Relaxed crystal structures

BaPd2Sb2 (P4/nmm), relaxed in r2SCAN+rVV10:
{"group": "P4/nmm", "origin": 2, "cell": {"a": 4.743, "c": 10.742}, "sites": [["Ba", "2c", 0.25, 0.25, 0.2555], ["Sb", "2c", 0.25, 0.25, 0.6232], ["Pd", "2b", 0.75, 0.25, 0.5], ["Sb", "2a", 0.75, 0.25, 0], ["Pd", "2c", 0.25, 0.25, 0.8763]]}

BaPd2SbF (P4/nmm), relaxed in r2SCAN+rVV10:
{"group": "P4/nmm", "origin": 2, "cell": {"a": 4.579, "c": 10.846}, "sites": [["Ba", "2c", 0.25, 0.25, 0.1278], ["Pd", "4f", 0.75, 0.25, 0.3591], ["Sb", "2c", 0.25, 0.25, 0.5027], ["F", "2a", 0.75, 0.25, 0]]}

BaPd2InF (P4/nmm), relaxed in r2SCAN+rVV10:
{"group": "P4/nmm", "origin": 2, "cell": {"a": 4.341, "c": 11.382}, "sites": [["Ba", "2c", 0.25, 0.25, 0.1321], ["Pd", "4f", 0.75, 0.25, 0.3525], ["In", "2c", 0.25, 0.25, 0.503], ["F", "2a", 0.75, 0.25, 0]]}

LiBaPdSi2 (P4/nmm), relaxed in r2SCAN+rVV10:
{"group": "P4/nmm", "origin": 2, "cell": {"a": 4.638, "c": 9.55}, "sites": [["Ba", "2c", 0.25, 0.25, 0.2425], ["Si", "2c", 0.25, 0.25, 0.6053], ["Pd", "2b", 0.75, 0.25, 0.5], ["Li", "2a", 0.75, 0.25, 0], ["Si", "2c", 0.25, 0.25, 0.8487]]}

Li2BaAg2 (P4/nmm), relaxed in r2SCAN+rVV10:
{"group": "P4/nmm", "origin": 2, "cell": {"a": 4.76, "c": 12.071}, "sites": [["Ba", "2c", 0.25, 0.25, 0.2912], ["Ag", "2c", 0.25, 0.25, 0.6246], ["Ag", "2b", 0.75, 0.25, 0.5], ["Li", "2a", 0.75, 0.25, 0], ["Li", "2c", 0.25, 0.25, 0.8501]]}

Li2BaAg2 (I4/mmm), relaxed in r2SCAN+rVV10:
{"group": "I4/mmm", "cell": {"a": 4.455, "c": 12.444}, "sites": [["Ba", "2a", 0, 0, 0], ["Li", "4d", 0, 0.5, 0.25], ["Ag", "4e", 0, 0, 0.386]]}

BaAgAl2Sn (P4/nmm), relaxed in r2SCAN+rVV10:
{"group": "P4/nmm", "origin": 2, "cell": {"a": 4.682, "c": 11.402}, "sites": [["Ba", "2c", 0.25, 0.25, 0.2463], ["Sn", "2c", 0.25, 0.25, 0.6325], ["Ag", "2b", 0.75, 0.25, 0.5], ["Al", "2a", 0.75, 0.25, 0], ["Al", "2c", 0.25, 0.25, 0.8756]]}

BaPdAl2Sn (P4/nmm), relaxed in r2SCAN+rVV10:
{"group": "P4/nmm", "origin": 2, "cell": {"a": 4.594, "c": 11.231}, "sites": [["Ba", "2c", 0.25, 0.25, 0.2486], ["Pd", "2c", 0.25, 0.25, 0.632], ["Sn", "2b", 0.75, 0.25, 0.5], ["Al", "2a", 0.75, 0.25, 0], ["Al", "2c", 0.25, 0.25, 0.8592]]}

BaAgAl2Ge (P4/nmm), relaxed in r2SCAN+rVV10:
{"group": "P4/nmm", "origin": 2, "cell": {"a": 4.574, "c": 10.981}, "sites": [["Ba", "2c", 0.25, 0.25, 0.2593], ["Ge", "2c", 0.25, 0.25, 0.6282], ["Ag", "2b", 0.75, 0.25, 0.5], ["Al", "2a", 0.75, 0.25, 0], ["Al", "2c", 0.25, 0.25, 0.8631]]}

BaAgAl2Sn (P4/nmm), relaxed in r2SCAN:
{"group": "P4/nmm", "origin": 2, "cell": {"a": 4.706, "c": 11.448}, "sites": [["Ba", "2c", 0.25, 0.25, 0.2456], ["Sn", "2c", 0.25, 0.25, 0.6328], ["Ag", "2b", 0.75, 0.25, 0.5], ["Al", "2a", 0.75, 0.25, 0], ["Al", "2c", 0.25, 0.25, 0.8763]]}
